Relaxed structures: P-3m1 SrMg2As2(0001) on Immm CsS(010)

8 cells of SrMg2As2(0001) on 3 of CsS(010), with [11-20] along [001]; the film is strained by +1.0% and +0.9% in the plane and −0.5% along its normal. The learned potential PET-MAD placed the film on the substrate, for up to three pairs of terminations. DFT then relaxed up to 6 Å on each side of the interface, with the rest of the substrate held and the rest of the film rigid, and the same atoms of each slab alone.

The interface (48 As, 30 Cs, 48 Mg, 30 S and 24 Sr atoms), relaxed in r2SCAN+rVV10:
180
Lattice="0 8.8855 0 -15.3953 0 0 0 0 51.84" pbc="T T F"
S -12.821 4.446 6.569
S -7.69 4.446 6.569
S -2.558 4.446 6.569
Cs -15.386 2.439 7.499
Cs -10.254 2.439 7.499
Cs -5.122 2.439 7.499
Cs -15.387 6.444 7.505
Cs -10.256 6.444 7.505
Cs -5.124 6.444 7.505
S -12.824 4.436 8.689
S -7.692 4.436 8.689
S -2.561 4.436 8.689
S -10.262 8.881 10.08
S -5.131 8.881 10.08
S 0.001 8.881 10.08
Cs -12.827 2.075 11.188
Cs -7.696 2.075 11.188
Cs -2.564 2.075 11.188
Cs -12.824 6.81 11.192
Cs -7.692 6.81 11.192
Cs -2.56 6.81 11.192
S -10.264 0 12.197
S -5.132 0 12.197
S 0 0 12.197
S -12.829 4.443 13.757
S -7.698 4.443 13.757
S -2.566 4.443 13.757
Cs -10.264 2.35 14.81
Cs -5.132 2.35 14.81
Cs 0 2.35 14.81
Cs -10.264 6.535 14.81
Cs -5.132 6.535 14.81
Cs 0 6.535 14.81
S -12.829 4.443 15.863
S -7.698 4.443 15.863
S -2.566 4.443 15.863
S -10.264 0 17.423
S -5.132 0 17.423
S 0 0 17.423
Cs -2.571 6.805 18.44
Cs -12.806 2.113 18.45
Cs -7.693 2.095 18.49
Cs -2.587 2.093 18.453
Cs -12.821 6.81 18.48
Cs -7.698 6.766 18.496
S -10.26 0.02 19.534
S -15.392 0.073 19.53
S -5.133 8.848 19.535
S -12.678 4.37 21.026
S -2.72 4.448 20.996
S -7.596 4.372 21.121
Cs -0.158 6.677 22.012
Cs -5.094 2.277 22.144
Cs -10.111 6.61 22.122
Cs -15.229 2.48 22.163
Cs -5.145 6.475 22.193
Cs -10.371 2.247 22.285
S -2.395 4.394 23.12
S -12.853 5.002 23.065
S -7.887 4.278 23.274
Mg -7.782 2.147 25.244
Mg -7.784 6.178 25.226
Mg -11.785 4.213 25.265
Mg -3.811 4.206 25.258
Mg -11.68 8.571 25.525
As -9.046 8.607 25.619
Mg -3.957 8.61 25.556
Mg -0.114 1.936 25.711
Mg -0.08 6.3 25.656
As -5.213 1.984 25.948
As -1.383 8.565 25.949
As -12.935 1.913 26.011
As -5.228 6.373 26.005
As -9.193 4.159 26.192
As -12.944 6.4 26.213
As -1.351 4.138 26.294
Sr -6.589 8.607 27.925
Sr -10.367 1.948 27.999
Sr -6.522 4.166 28.002
Sr -10.351 6.365 28.029
Sr -2.732 1.956 28.075
Sr -14.164 4.151 28.117
Sr -2.715 6.362 28.072
Sr -14.208 8.594 28.101
As -7.809 1.93 29.942
As -7.806 6.39 29.949
As -3.975 8.602 29.946
As -0.116 1.931 29.963
As -11.646 4.154 29.978
As -3.973 4.158 29.975
As -0.117 6.382 29.972
As -11.646 8.604 29.954
Mg -12.943 1.937 30.765
Mg -5.245 1.937 30.765
Mg -9.094 4.158 30.765
Mg -1.396 4.158 30.765
Mg -12.943 6.38 30.765
Mg -5.245 6.38 30.765
Mg -9.094 8.601 30.765
Mg -1.396 8.601 30.765
Mg -7.812 1.936 32.661
Mg -0.115 1.936 32.661
Mg -11.661 4.157 32.661
Mg -3.963 4.157 32.661
Mg -7.812 6.379 32.661
Mg -0.115 6.379 32.661
Mg -11.661 8.6 32.661
Mg -3.963 8.6 32.661
As -12.943 1.937 33.464
As -5.245 1.937 33.464
As -9.094 4.158 33.464
As -1.397 4.158 33.464
As -12.943 6.379 33.464
As -5.245 6.379 33.464
As -9.094 8.601 33.464
As -1.397 8.601 33.464
Sr -10.377 1.937 35.392
Sr -2.679 1.937 35.392
Sr -14.226 4.158 35.392
Sr -6.528 4.158 35.392
Sr -10.377 6.379 35.392
Sr -2.679 6.379 35.392
Sr -14.226 8.601 35.392
Sr -6.528 8.601 35.392
As -7.81 1.938 37.318
As -0.113 1.938 37.318
As -11.659 4.159 37.318
As -3.962 4.159 37.318
As -7.81 6.38 37.318
As -0.113 6.38 37.318
As -11.659 8.602 37.318
As -3.962 8.602 37.318
Mg -12.943 1.937 38.119
Mg -5.245 1.937 38.119
Mg -9.094 4.158 38.119
Mg -1.396 4.158 38.119
Mg -12.943 6.38 38.119
Mg -5.245 6.38 38.119
Mg -9.094 8.601 38.119
Mg -1.396 8.601 38.119
Mg -7.812 1.936 40.016
Mg -0.115 1.936 40.016
Mg -11.661 4.157 40.016
Mg -3.963 4.157 40.016
Mg -7.812 6.379 40.016
Mg -0.115 6.379 40.016
Mg -11.661 8.6 40.016
Mg -3.963 8.6 40.016
As -12.943 1.937 40.819
As -5.245 1.937 40.819
As -9.094 4.158 40.819
As -1.397 4.158 40.819
As -12.943 6.379 40.819
As -5.245 6.379 40.819
As -9.094 8.601 40.819
As -1.397 8.601 40.819
Sr -10.377 1.94 42.725
Sr -2.679 1.94 42.725
Sr -14.226 4.161 42.725
Sr -6.528 4.161 42.725
Sr -10.377 6.382 42.725
Sr -2.679 6.382 42.725
Sr -14.226 8.604 42.725
Sr -6.528 8.604 42.725
As -7.816 1.937 44.726
As -0.119 1.937 44.726
As -11.665 4.158 44.726
As -3.968 4.158 44.726
As -7.816 6.38 44.726
As -0.119 6.38 44.726
As -11.665 8.601 44.726
As -3.968 8.601 44.726
Mg -12.95 1.937 45.291
Mg -5.252 1.937 45.291
Mg -9.101 4.159 45.291
Mg -1.403 4.159 45.291
Mg -12.95 6.38 45.291
Mg -5.252 6.38 45.291
Mg -9.101 8.601 45.291
Mg -1.403 8.601 45.291

The strained slab of P-3m1 SrMg2As2(0001) alone (48 As, 48 Mg and 24 Sr atoms), relaxed in r2SCAN+rVV10:
120
Lattice="0 8.8855 0 -15.3953 0 0 0 0 33.6" pbc="T T F"
Mg -7.808 1.947 6.9
Mg -0.111 1.947 6.9
Mg -11.657 4.169 6.9
Mg -3.96 4.169 6.9
Mg -7.808 6.39 6.9
Mg -0.111 6.39 6.9
Mg -11.657 8.611 6.9
Mg -3.96 8.611 6.9
As -12.94 1.945 7.472
As -5.242 1.945 7.472
As -9.091 4.166 7.472
As -1.394 4.166 7.472
As -12.94 6.388 7.472
As -5.242 6.388 7.472
As -9.091 8.609 7.472
As -1.394 8.609 7.472
Sr -10.374 1.944 9.465
Sr -2.676 1.944 9.465
Sr -14.223 4.165 9.465
Sr -6.525 4.165 9.465
Sr -10.374 6.387 9.465
Sr -2.676 6.387 9.465
Sr -14.223 8.608 9.465
Sr -6.525 8.608 9.465
As -7.808 1.944 11.37
As -0.111 1.944 11.37
As -11.657 4.166 11.37
As -3.959 4.166 11.37
As -7.808 6.387 11.37
As -0.111 6.387 11.37
As -11.657 8.609 11.37
As -3.959 8.609 11.37
Mg -12.94 1.946 12.174
Mg -5.242 1.946 12.174
Mg -9.091 4.167 12.174
Mg -1.393 4.167 12.174
Mg -12.94 6.388 12.174
Mg -5.242 6.388 12.174
Mg -9.091 8.61 12.174
Mg -1.393 8.61 12.174
Mg -7.809 1.945 14.07
Mg -0.112 1.945 14.07
Mg -11.658 4.166 14.07
Mg -3.96 4.166 14.07
Mg -7.809 6.388 14.07
Mg -0.112 6.388 14.07
Mg -11.658 8.609 14.07
Mg -3.96 8.609 14.07
As -12.94 1.945 14.873
As -5.242 1.945 14.873
As -9.091 4.167 14.873
As -1.394 4.167 14.873
As -12.94 6.388 14.873
As -5.242 6.388 14.873
As -9.091 8.61 14.873
As -1.394 8.61 14.873
Sr -10.374 1.945 16.801
Sr -2.676 1.945 16.801
Sr -14.223 4.167 16.801
Sr -6.525 4.167 16.801
Sr -10.374 6.388 16.801
Sr -2.676 6.388 16.801
Sr -14.223 8.61 16.801
Sr -6.525 8.61 16.801
As -7.808 1.946 18.727
As -0.11 1.946 18.727
As -11.656 4.168 18.727
As -3.959 4.168 18.727
As -7.808 6.389 18.727
As -0.11 6.389 18.727
As -11.656 8.611 18.727
As -3.959 8.611 18.727
Mg -12.94 1.946 19.529
Mg -5.242 1.946 19.529
Mg -9.091 4.167 19.529
Mg -1.393 4.167 19.529
Mg -12.94 6.388 19.529
Mg -5.242 6.388 19.529
Mg -9.091 8.61 19.529
Mg -1.393 8.61 19.529
Mg -7.809 1.945 21.425
Mg -0.112 1.945 21.425
Mg -11.658 4.166 21.425
Mg -3.96 4.166 21.425
Mg -7.809 6.388 21.425
Mg -0.112 6.388 21.425
Mg -11.658 8.609 21.425
Mg -3.96 8.609 21.425
As -12.94 1.945 22.228
As -5.242 1.945 22.228
As -9.091 4.167 22.228
As -1.394 4.167 22.228
As -12.94 6.388 22.228
As -5.242 6.388 22.228
As -9.091 8.61 22.228
As -1.394 8.61 22.228
Sr -10.374 1.948 24.134
Sr -2.676 1.948 24.134
Sr -14.223 4.17 24.134
Sr -6.525 4.17 24.134
Sr -10.374 6.391 24.134
Sr -2.676 6.391 24.134
Sr -14.223 8.612 24.134
Sr -6.525 8.612 24.134
As -7.813 1.946 26.136
As -0.116 1.946 26.136
As -11.662 4.167 26.136
As -3.965 4.167 26.136
As -7.813 6.388 26.136
As -0.116 6.388 26.136
As -11.662 8.61 26.136
As -3.965 8.61 26.136
Mg -12.947 1.946 26.7
Mg -5.249 1.946 26.7
Mg -9.098 4.167 26.7
Mg -1.4 4.167 26.7
Mg -12.947 6.389 26.7
Mg -5.249 6.389 26.7
Mg -9.098 8.61 26.7
Mg -1.4 8.61 26.7
